Relaxed structures: Pm-3m MgAu(100) on P41212 SiO2(001)

9 cells of MgAu(100) on 4 of SiO2(001), with [001] along [100]; the film is strained by +1.5% and +1.5% in the plane and −2.1% along its normal. The learned potential PET-MAD placed the film on the substrate, for up to three pairs of terminations. DFT then relaxed up to 6 Å on each side of the interface, with the rest of the substrate held and the rest of the film rigid, and the same atoms of each slab alone.

The interface (36 Au, 36 Mg, 88 O and 44 Si atoms), relaxed in r2SCAN+rVV10:
204
Lattice="9.9073 0 0 0 9.9073 0 0 0 44.8" pbc="T T F"
O 3.043 1.301 6.912
O 7.996 1.301 6.912
O 3.043 6.255 6.912
O 7.996 6.255 6.912
Si 1.907 0.943 7.837
Si 6.86 0.943 7.837
Si 1.907 5.896 7.837
Si 6.86 5.896 7.837
O 1.261 4.457 8.137
O 6.215 4.457 8.137
O 1.261 9.41 8.137
O 6.215 9.41 8.137
O 1.221 1.936 8.909
O 6.175 1.936 8.909
O 1.221 6.889 8.909
O 6.175 6.889 8.909
Si 1.504 3.454 9.384
Si 6.458 3.454 9.384
Si 1.504 8.407 9.384
Si 6.458 8.407 9.384
O 3.039 3.633 9.856
O 7.993 3.633 9.856
O 3.039 8.587 9.856
O 7.993 8.587 9.856
O 0.56 3.786 10.645
O 5.514 3.786 10.645
O 0.56 8.74 10.645
O 5.514 8.74 10.645
Si 3.986 3.989 11.112
Si 8.94 3.989 11.112
Si 3.986 8.943 11.112
Si 8.94 8.943 11.112
O 3.769 0.571 11.555
O 8.722 0.571 11.555
O 3.769 5.525 11.555
O 8.722 5.525 11.555
O 3.651 3.046 12.376
O 8.605 3.046 12.376
O 3.651 7.999 12.376
O 8.605 7.999 12.376
Si 3.441 1.513 12.826
Si 8.395 1.513 12.826
Si 3.441 6.466 12.826
Si 8.395 6.466 12.826
O 1.908 1.303 13.276
O 6.862 1.303 13.276
O 1.908 6.256 13.276
O 6.862 6.256 13.276
O 4.385 1.174 14.09
O 9.338 1.174 14.09
O 4.385 6.128 14.09
O 9.338 6.128 14.09
Si 0.964 0.964 14.54
Si 5.918 0.964 14.54
Si 0.964 5.918 14.54
Si 5.918 5.918 14.54
O 1.174 4.385 14.99
O 6.128 4.385 14.99
O 1.174 9.338 14.99
O 6.128 9.338 14.99
O 1.303 1.908 15.804
O 6.256 1.908 15.804
O 1.303 6.862 15.804
O 6.256 6.862 15.804
Si 1.513 3.441 16.254
Si 6.466 3.441 16.254
Si 1.513 8.395 16.254
Si 6.466 8.395 16.254
O 3.046 3.651 16.704
O 7.999 3.651 16.704
O 3.046 8.605 16.704
O 7.999 8.605 16.704
O 0.569 3.779 17.518
O 5.523 3.779 17.518
O 0.569 8.733 17.518
O 5.523 8.733 17.518
Si 3.989 3.989 17.968
Si 8.943 3.989 17.968
Si 3.989 8.943 17.968
Si 8.943 8.943 17.968
O 3.779 0.569 18.418
O 8.733 0.569 18.418
O 3.779 5.523 18.418
O 8.733 5.523 18.418
O 3.651 3.046 19.232
O 8.605 3.046 19.232
O 3.651 7.999 19.232
O 8.605 7.999 19.232
Si 3.441 1.513 19.681
Si 8.395 1.513 19.681
Si 3.441 6.466 19.681
Si 8.395 6.466 19.681
O 1.86 6.271 19.932
O 1.914 1.273 20.119
O 6.889 1.308 20.24
O 6.859 6.324 20.193
O 9.365 1.079 20.91
O 9.349 6.037 20.918
O 4.398 1.197 20.958
O 4.314 6.206 20.985
Si 1.013 5.786 21.201
Si 0.987 0.864 21.375
Si 5.852 6.005 21.419
Si 5.911 1.048 21.509
O 1.349 4.227 21.482
O 5.948 4.453 21.818
O 1.311 9.245 21.806
O 6.11 9.472 22.121
O 1.449 6.656 22.479
O 1.272 1.841 22.634
O 6.223 2.065 22.74
O 6.134 6.918 22.719
Si 1.626 3.403 22.851
Si 1.675 8.178 22.97
Si 6.394 3.626 23.12
Si 6.457 8.404 23.275
O 3.156 3.51 23.353
O 7.953 4.004 23.352
O 3.218 8.292 23.449
O 8.023 8.452 23.642
O 0.635 4.044 23.96
O 0.673 8.38 24.221
Si 9.068 4.548 24.377
O 5.516 4.009 24.459
O 9.058 6.175 24.603
O 5.557 8.65 24.655
Si 3.869 3.657 24.848
Si 9.102 7.869 24.754
Si 3.912 8.146 24.947
O 4.137 6.586 25.428
O 4.039 2.2 25.599
O 8.761 4.003 25.849
Mg 2.695 5.589 26.505
Mg 5.554 5.699 26.548
Mg 5.84 9.033 26.797
Mg 5.537 2.272 26.927
Mg 9.005 5.679 26.921
Mg 2.453 9.046 26.948
Mg 2.615 2.323 26.995
Mg 9.045 2.517 27.019
Mg 9.046 8.87 27.129
Au 1.055 7.082 28.247
Au 7.395 0.821 28.318
Au 7.145 7.132 28.28
Au 0.78 0.817 28.368
Au 1.03 4.097 28.439
Au 7.093 4.08 28.498
Au 4.156 4.184 28.506
Au 4.133 0.542 28.619
Au 4.12 7.352 28.602
Mg 9.043 5.685 29.933
Mg 2.502 2.36 30.038
Mg 9.039 2.47 29.975
Mg 2.316 8.948 30.026
Mg 9.06 8.924 29.988
Mg 5.89 8.954 30.035
Mg 5.712 2.325 30.063
Mg 2.497 5.692 30.118
Mg 5.718 5.727 30.164
Au 0.746 0.769 31.546
Au 4.09 0.652 31.628
Au 7.475 0.744 31.559
Au 0.789 4.034 31.6
Au 7.397 4.029 31.61
Au 0.758 7.288 31.612
Au 7.46 7.312 31.62
Au 4.113 3.996 31.671
Au 4.086 7.408 31.681
Mg 2.45 2.374 33.208
Mg 5.753 2.374 33.208
Mg 9.055 2.374 33.208
Mg 2.45 5.677 33.208
Mg 5.753 5.677 33.208
Mg 9.055 5.677 33.208
Mg 2.45 8.979 33.208
Mg 5.753 8.979 33.208
Mg 9.055 8.979 33.208
Au 0.799 0.725 34.775
Au 4.101 0.725 34.775
Au 7.404 0.725 34.775
Au 0.799 4.027 34.775
Au 4.101 4.027 34.775
Au 7.404 4.027 34.775
Au 0.799 7.329 34.775
Au 4.101 7.329 34.775
Au 7.404 7.329 34.775
Mg 2.448 2.373 36.465
Mg 5.75 2.373 36.465
Mg 9.052 2.373 36.465
Mg 2.448 5.675 36.465
Mg 5.75 5.675 36.465
Mg 9.052 5.675 36.465
Mg 2.448 8.977 36.465
Mg 5.75 8.977 36.465
Mg 9.052 8.977 36.465
Au 0.796 0.72 37.879
Au 4.099 0.72 37.879
Au 7.401 0.72 37.879
Au 0.796 4.023 37.879
Au 4.099 4.023 37.879
Au 7.401 4.023 37.879
Au 0.796 7.325 37.879
Au 4.099 7.325 37.879
Au 7.401 7.325 37.879

The strained slab of Pm-3m MgAu(100) alone (36 Au and 36 Mg atoms), relaxed in r2SCAN+rVV10:
72
Lattice="9.9073 0 0 0 9.9073 0 0 0 24" pbc="T T F"
Mg 2.474 2.349 6.536
Mg 5.776 2.349 6.536
Mg 9.079 2.349 6.536
Mg 2.474 5.652 6.536
Mg 5.776 5.652 6.536
Mg 9.079 5.652 6.536
Mg 2.474 8.954 6.536
Mg 5.776 8.954 6.536
Mg 9.079 8.954 6.536
Au 0.823 0.698 7.959
Au 4.125 0.698 7.959
Au 7.428 0.698 7.959
Au 0.823 4 7.959
Au 4.125 4 7.959
Au 7.428 4 7.959
Au 0.823 7.303 7.959
Au 4.125 7.303 7.959
Au 7.428 7.303 7.959
Mg 2.474 2.349 9.615
Mg 5.777 2.349 9.615
Mg 9.079 2.349 9.615
Mg 2.474 5.652 9.615
Mg 5.777 5.652 9.615
Mg 9.079 5.652 9.615
Mg 2.474 8.954 9.615
Mg 5.777 8.954 9.615
Mg 9.079 8.954 9.615
Au 0.823 0.697 11.185
Au 4.126 0.697 11.185
Au 7.428 0.697 11.185
Au 0.823 4 11.185
Au 4.126 4 11.185
Au 7.428 4 11.185
Au 0.823 7.302 11.185
Au 4.126 7.302 11.185
Au 7.428 7.302 11.185
Mg 2.475 2.348 12.799
Mg 5.777 2.348 12.799
Mg 9.08 2.348 12.799
Mg 2.475 5.65 12.799
Mg 5.777 5.65 12.799
Mg 9.08 5.65 12.799
Mg 2.475 8.953 12.799
Mg 5.777 8.953 12.799
Mg 9.08 8.953 12.799
Au 0.824 0.698 14.366
Au 4.126 0.698 14.366
Au 7.429 0.698 14.366
Au 0.824 4.001 14.366
Au 4.126 4.001 14.366
Au 7.429 4.001 14.366
Au 0.824 7.303 14.366
Au 4.126 7.303 14.366
Au 7.429 7.303 14.366
Mg 2.472 2.346 16.056
Mg 5.775 2.346 16.056
Mg 9.077 2.346 16.056
Mg 2.472 5.649 16.056
Mg 5.775 5.649 16.056
Mg 9.077 5.649 16.056
Mg 2.472 8.951 16.056
Mg 5.775 8.951 16.056
Mg 9.077 8.951 16.056
Au 0.821 0.694 17.47
Au 4.123 0.694 17.47
Au 7.426 0.694 17.47
Au 0.821 3.996 17.47
Au 4.123 3.996 17.47
Au 7.426 3.996 17.47
Au 0.821 7.299 17.47
Au 4.123 7.299 17.47
Au 7.426 7.299 17.47

The interface (36 Au, 36 Mg, 88 O and 44 Si atoms), relaxed in r2SCAN+rVV10:
204
Lattice="9.9073 0 0 0 9.9073 0 0 0 44.8" pbc="T T F"
O 4.165 1.311 7.103
O 9.119 1.311 7.103
O 4.165 6.264 7.103
O 9.119 6.264 7.103
Si 0.475 0.944 7.847
Si 5.429 0.944 7.847
Si 0.475 5.897 7.847
Si 5.429 5.897 7.847
O 1.103 4.433 8.014
O 6.056 4.433 8.014
O 1.103 9.386 8.014
O 6.056 9.386 8.014
O 1.343 1.916 8.783
O 6.297 1.916 8.783
O 1.343 6.87 8.783
O 6.297 6.87 8.783
Si 1.529 3.457 9.233
Si 6.483 3.457 9.233
Si 1.529 8.41 9.233
Si 6.483 8.41 9.233
O 3.064 3.669 9.67
O 8.017 3.669 9.67
O 3.064 8.622 9.67
O 8.017 8.622 9.67
O 0.587 3.775 10.512
O 5.54 3.775 10.512
O 0.587 8.728 10.512
O 5.54 8.728 10.512
Si 4 3.99 10.945
Si 8.954 3.99 10.945
Si 4 8.944 10.945
Si 8.954 8.944 10.945
O 3.791 0.576 11.384
O 8.744 0.576 11.384
O 3.791 5.53 11.384
O 8.744 5.53 11.384
O 3.651 3.046 12.203
O 8.605 3.046 12.203
O 3.651 7.999 12.203
O 8.605 7.999 12.203
Si 3.441 1.513 12.653
Si 8.395 1.513 12.653
Si 3.441 6.466 12.653
Si 8.395 6.466 12.653
O 1.908 1.303 13.103
O 6.862 1.303 13.103
O 1.908 6.256 13.103
O 6.862 6.256 13.103
O 4.385 1.174 13.917
O 9.338 1.174 13.917
O 4.385 6.128 13.917
O 9.338 6.128 13.917
Si 0.964 0.964 14.367
Si 5.918 0.964 14.367
Si 0.964 5.918 14.367
Si 5.918 5.918 14.367
O 1.174 4.385 14.817
O 6.128 4.385 14.817
O 1.174 9.338 14.817
O 6.128 9.338 14.817
O 1.303 1.908 15.631
O 6.256 1.908 15.631
O 1.303 6.862 15.631
O 6.256 6.862 15.631
Si 1.513 3.441 16.081
Si 6.466 3.441 16.081
Si 1.513 8.395 16.081
Si 6.466 8.395 16.081
O 3.046 3.651 16.531
O 7.999 3.651 16.531
O 3.046 8.605 16.531
O 7.999 8.605 16.531
O 0.569 3.779 17.345
O 5.523 3.779 17.345
O 0.569 8.733 17.345
O 5.523 8.733 17.345
Si 3.989 3.989 17.795
Si 8.943 3.989 17.795
Si 3.989 8.943 17.795
Si 8.943 8.943 17.795
O 3.779 0.569 18.244
O 8.733 0.569 18.244
O 3.779 5.523 18.244
O 8.733 5.523 18.244
O 3.651 3.046 19.059
O 8.605 3.046 19.059
O 3.651 7.999 19.059
O 8.605 7.999 19.059
Si 3.441 1.513 19.509
Si 8.395 1.513 19.509
Si 3.441 6.466 19.509
Si 8.395 6.466 19.509
O 1.9 6.153 19.898
O 6.845 6.366 19.924
O 1.923 1.207 20.01
O 6.852 1.438 19.962
O 9.32 1.055 20.739
O 4.391 1.177 20.766
O 9.338 6.055 20.757
O 4.367 6.235 20.804
Si 0.955 5.68 21.106
Si 0.923 0.778 21.207
Si 5.931 1.086 21.244
Si 5.926 6.063 21.218
O 1.099 4.125 21.511
O 6.134 4.508 21.56
O 1.073 9.117 21.634
O 6.306 9.485 21.656
O 1.396 6.539 22.433
O 1.158 1.667 22.533
O 6.153 2.079 22.502
O 6.335 7.015 22.463
Si 1.447 3.219 22.83
Si 1.606 8.15 22.801
Si 6.357 3.639 22.9
Si 6.589 8.555 22.946
O 3.147 8.395 23.128
O 2.991 3.38 23.223
O 7.9 3.856 23.34
O 8.133 8.776 23.423
O 5.304 4.159 24.023
O 0.559 3.788 24.09
O 5.537 8.962 24.11
O 0.72 8.072 24.188
Mg 1.092 5.928 24.45
Si 3.742 3.935 24.598
Si 3.991 8.513 24.582
Si 8.834 4.063 24.678
Si 9.089 8.625 24.778
O 2.926 5.355 24.942
O 9.115 5.672 24.936
O 3.31 9.818 25.34
O 9.607 0.148 25.415
Mg 1.534 0.034 26.306
Mg 3.983 6.477 26.29
Mg 8.212 6.628 26.443
Mg 4.524 0.033 26.892
Mg 8.3 0.074 26.926
Mg 4.653 3.164 26.949
Mg 1.531 3.443 26.857
Mg 7.853 3.333 26.96
Au 6.102 5.371 27.789
Au 6.361 8.299 28.202
Au 6.372 1.467 28.276
Au 9.804 8.006 28.278
Au 2.836 8.153 28.33
Au 2.819 1.601 28.385
Au 9.714 1.856 28.448
Au 9.7 4.948 28.391
Au 3.089 5.008 28.489
Mg 7.906 6.553 29.743
Mg 4.706 6.691 29.83
Mg 4.721 3.247 29.872
Mg 7.866 3.332 29.888
Mg 1.264 9.841 29.853
Mg 8.048 9.827 29.869
Mg 4.608 9.851 29.862
Mg 1.417 3.376 30.008
Mg 1.37 6.533 29.978
Au 6.323 1.556 31.415
Au 6.273 4.979 31.434
Au 2.997 1.6 31.45
Au 9.593 1.669 31.465
Au 9.532 4.943 31.491
Au 3.111 4.955 31.509
Au 6.338 8.243 31.466
Au 9.584 8.18 31.49
Au 2.977 8.253 31.488
Mg 1.349 3.281 33.048
Mg 4.651 3.281 33.048
Mg 7.954 3.281 33.048
Mg 1.349 6.584 33.048
Mg 4.651 6.584 33.048
Mg 7.954 6.584 33.048
Mg 1.349 9.886 33.048
Mg 4.651 9.886 33.048
Mg 7.954 9.886 33.048
Au 3 1.631 34.615
Au 6.303 1.631 34.615
Au 9.605 1.631 34.615
Au 3 4.934 34.615
Au 6.303 4.934 34.615
Au 9.605 4.934 34.615
Au 3 8.236 34.615
Au 6.303 8.236 34.615
Au 9.605 8.236 34.615
Mg 1.346 3.279 36.305
Mg 4.649 3.279 36.305
Mg 7.951 3.279 36.305
Mg 1.346 6.582 36.305
Mg 4.649 6.582 36.305
Mg 7.951 6.582 36.305
Mg 1.346 9.884 36.305
Mg 4.649 9.884 36.305
Mg 7.951 9.884 36.305
Au 2.997 1.627 37.719
Au 6.3 1.627 37.719
Au 9.602 1.627 37.719
Au 2.997 4.93 37.719
Au 6.3 4.93 37.719
Au 9.602 4.93 37.719
Au 2.997 8.232 37.719
Au 6.3 8.232 37.719
Au 9.602 8.232 37.719

The interface (36 Au, 36 Mg, 88 O and 44 Si atoms), relaxed in r2SCAN+rVV10:
204
Lattice="9.9073 0 0 0 9.9073 0 0 0 44.8" pbc="T T F"
O 3.043 1.301 6.877
O 7.996 1.301 6.877
O 3.043 6.255 6.877
O 7.996 6.255 6.877
Si 1.907 0.943 7.802
Si 6.86 0.943 7.802
Si 1.907 5.896 7.802
Si 6.86 5.896 7.802
O 1.261 4.457 8.102
O 6.215 4.457 8.102
O 1.261 9.41 8.102
O 6.215 9.41 8.102
O 1.221 1.936 8.874
O 6.175 1.936 8.874
O 1.221 6.889 8.874
O 6.175 6.889 8.874
Si 1.504 3.454 9.349
Si 6.458 3.454 9.349
Si 1.504 8.407 9.349
Si 6.458 8.407 9.349
O 3.039 3.633 9.821
O 7.993 3.633 9.821
O 3.039 8.587 9.821
O 7.993 8.587 9.821
O 0.56 3.786 10.61
O 5.514 3.786 10.61
O 0.56 8.74 10.61
O 5.514 8.74 10.61
Si 3.986 3.989 11.077
Si 8.94 3.989 11.077
Si 3.986 8.943 11.077
Si 8.94 8.943 11.077
O 3.769 0.571 11.52
O 8.722 0.571 11.52
O 3.769 5.525 11.52
O 8.722 5.525 11.52
O 3.651 3.046 12.341
O 8.605 3.046 12.341
O 3.651 7.999 12.341
O 8.605 7.999 12.341
Si 3.441 1.513 12.791
Si 8.395 1.513 12.791
Si 3.441 6.466 12.791
Si 8.395 6.466 12.791
O 1.908 1.303 13.241
O 6.862 1.303 13.241
O 1.908 6.256 13.241
O 6.862 6.256 13.241
O 4.385 1.174 14.055
O 9.338 1.174 14.055
O 4.385 6.128 14.055
O 9.338 6.128 14.055
Si 0.964 0.964 14.505
Si 5.918 0.964 14.505
Si 0.964 5.918 14.505
Si 5.918 5.918 14.505
O 1.174 4.385 14.955
O 6.128 4.385 14.955
O 1.174 9.338 14.955
O 6.128 9.338 14.955
O 1.303 1.908 15.769
O 6.256 1.908 15.769
O 1.303 6.862 15.769
O 6.256 6.862 15.769
Si 1.513 3.441 16.219
Si 6.466 3.441 16.219
Si 1.513 8.395 16.219
Si 6.466 8.395 16.219
O 3.046 3.651 16.669
O 7.999 3.651 16.669
O 3.046 8.605 16.669
O 7.999 8.605 16.669
O 0.569 3.779 17.483
O 5.523 3.779 17.483
O 0.569 8.733 17.483
O 5.523 8.733 17.483
Si 3.989 3.989 17.933
Si 8.943 3.989 17.933
Si 3.989 8.943 17.933
Si 8.943 8.943 17.933
O 3.779 0.569 18.383
O 8.733 0.569 18.383
O 3.779 5.523 18.383
O 8.733 5.523 18.383
O 3.651 3.046 19.196
O 8.605 3.046 19.196
O 3.651 7.999 19.196
O 8.605 7.999 19.196
Si 3.441 1.513 19.646
Si 8.395 1.513 19.646
Si 3.441 6.466 19.646
Si 8.395 6.466 19.646
O 1.879 6.216 19.98
O 6.83 6.296 20.012
O 1.925 1.311 20.147
O 6.89 1.244 20.175
O 4.408 1.157 20.906
O 9.36 1.198 20.911
O 9.312 6.104 20.914
O 4.352 6.176 20.937
Si 0.963 5.846 21.25
Si 5.911 5.93 21.279
Si 0.97 0.989 21.411
Si 5.92 0.975 21.446
O 6.086 4.369 21.627
O 1.157 4.307 21.677
O 1.174 9.356 21.859
O 6.119 9.394 22.056
O 1.392 6.774 22.481
O 6.338 6.821 22.549
O 1.297 1.935 22.691
O 6.234 1.997 22.665
Si 1.478 3.505 23.049
Si 6.443 3.564 22.981
Si 1.505 8.288 23.012
Si 6.42 8.297 23.199
O 7.969 3.873 23.387
O 2.991 3.802 23.519
O 3.009 8.49 23.547
O 7.874 8.517 23.855
O 0.496 3.982 24.245
O 5.498 4.054 24.198
O 0.495 8.399 24.26
O 3.875 6.139 24.446
O 8.892 6.164 24.399
O 5.372 8.336 24.443
Si 8.897 4.531 24.539
Si 3.987 4.512 24.581
Si 3.865 7.753 24.723
Si 8.998 7.756 24.762
O 8.415 4.09 26.004
O 3.689 4.038 26.089
Au 2.593 1.529 26.75
Au 9.589 1.582 26.813
Au 6.133 1.657 26.754
Au 3.017 8.596 26.813
Au 6.175 5.794 27.041
Au 9.181 8.597 27.018
Au 6.197 8.724 27.034
Au 2.508 5.815 27.163
Au 9.603 5.794 27.299
Mg 7.785 3.637 27.798
Mg 4.463 3.658 27.842
Mg 1.149 3.625 28.232
Mg 4.452 0.494 28.449
Mg 7.743 0.532 28.536
Mg 1.155 0.413 28.6
Mg 4.48 7.154 28.565
Mg 7.688 7.146 28.707
Mg 1.173 7.335 28.722
Au 6.058 5.202 29.901
Au 2.889 2.284 29.96
Au 6.086 2.276 29.988
Au 9.327 2.302 30.004
Au 2.888 5.313 29.982
Au 9.352 5.356 30.081
Au 2.904 8.838 30.144
Au 9.325 8.836 30.164
Au 6.063 8.861 30.199
Mg 1.151 0.602 31.639
Mg 1.164 3.823 31.621
Mg 4.469 7.054 31.634
Mg 4.453 0.628 31.669
Mg 7.735 0.617 31.67
Mg 4.459 3.826 31.674
Mg 7.718 3.834 31.658
Mg 1.158 7.102 31.67
Mg 7.719 7.083 31.677
Au 2.796 2.195 33.275
Au 6.098 2.195 33.275
Au 9.4 2.195 33.275
Au 2.796 5.497 33.275
Au 6.098 5.497 33.275
Au 9.4 5.497 33.275
Au 2.796 8.8 33.275
Au 6.098 8.8 33.275
Au 9.4 8.8 33.275
Mg 1.144 0.545 34.838
Mg 4.446 0.545 34.838
Mg 7.749 0.545 34.838
Mg 1.144 3.848 34.838
Mg 4.446 3.848 34.838
Mg 7.749 3.848 34.838
Mg 1.144 7.15 34.838
Mg 4.446 7.15 34.838
Mg 7.749 7.15 34.838
Au 2.795 2.195 36.513
Au 6.097 2.195 36.513
Au 9.4 2.195 36.513
Au 2.795 5.497 36.513
Au 6.097 5.497 36.513
Au 9.4 5.497 36.513
Au 2.795 8.8 36.513
Au 6.097 8.8 36.513
Au 9.4 8.8 36.513
Mg 1.141 0.544 37.94
Mg 4.444 0.544 37.94
Mg 7.746 0.544 37.94
Mg 1.141 3.847 37.94
Mg 4.444 3.847 37.94
Mg 7.746 3.847 37.94
Mg 1.141 7.149 37.94
Mg 4.444 7.149 37.94
Mg 7.746 7.149 37.94

The strained slab of Pm-3m MgAu(100) alone (36 Au and 36 Mg atoms), relaxed in r2SCAN+rVV10:
72
Lattice="9.9073 0 0 0 9.9073 0 0 0 24" pbc="T T F"
Au 2.99 2.166 6.547
Au 9.202 2.166 6.548
Au 2.995 5.281 6.518
Au 9.195 5.278 6.518
Au 2.999 8.958 6.518
Au 9.193 8.962 6.517
Au 6.095 2.166 6.573
Au 6.096 5.287 6.55
Au 6.095 8.952 6.551
Mg 1.14 7.121 7.563
Mg 1.143 0.554 7.839
Mg 1.142 3.777 7.84
Mg 4.488 7.118 7.865
Mg 7.705 7.12 7.862
Mg 4.489 0.557 8.128
Mg 7.701 0.557 8.129
Mg 4.489 3.776 8.127
Mg 7.702 3.775 8.128
Au 2.716 5.539 9.572
Au 9.474 5.54 9.572
Au 2.716 8.7 9.572
Au 9.474 8.701 9.573
Au 2.724 2.166 9.683
Au 9.467 2.166 9.682
Au 6.096 5.531 9.694
Au 6.095 8.707 9.693
Au 6.095 2.167 9.81
Mg 1.142 0.471 11.194
Mg 4.401 0.474 11.214
Mg 7.791 0.474 11.214
Mg 1.142 3.861 11.193
Mg 4.4 3.858 11.214
Mg 7.792 3.857 11.214
Mg 1.142 7.12 11.216
Mg 4.396 7.119 11.194
Mg 7.795 7.119 11.194
Au 2.794 2.165 12.829
Au 6.096 2.165 12.829
Au 9.399 2.165 12.829
Au 2.794 5.468 12.829
Au 6.096 5.468 12.829
Au 9.399 5.468 12.829
Au 2.794 8.77 12.829
Au 6.096 8.77 12.829
Au 9.399 8.77 12.829
Mg 1.142 0.516 14.392
Mg 4.444 0.516 14.392
Mg 7.747 0.516 14.392
Mg 1.142 3.818 14.392
Mg 4.444 3.818 14.392
Mg 7.747 3.818 14.392
Mg 1.142 7.12 14.392
Mg 4.444 7.12 14.392
Mg 7.747 7.12 14.392
Au 2.793 2.166 16.067
Au 6.095 2.166 16.067
Au 9.398 2.166 16.067
Au 2.793 5.468 16.067
Au 6.095 5.468 16.067
Au 9.398 5.468 16.067
Au 2.793 8.77 16.067
Au 6.095 8.77 16.067
Au 9.398 8.77 16.067
Mg 1.139 0.515 17.494
Mg 4.442 0.515 17.494
Mg 7.744 0.515 17.494
Mg 1.139 3.817 17.494
Mg 4.442 3.817 17.494
Mg 7.744 3.817 17.494
Mg 1.139 7.12 17.494
Mg 4.442 7.12 17.494
Mg 7.744 7.12 17.494
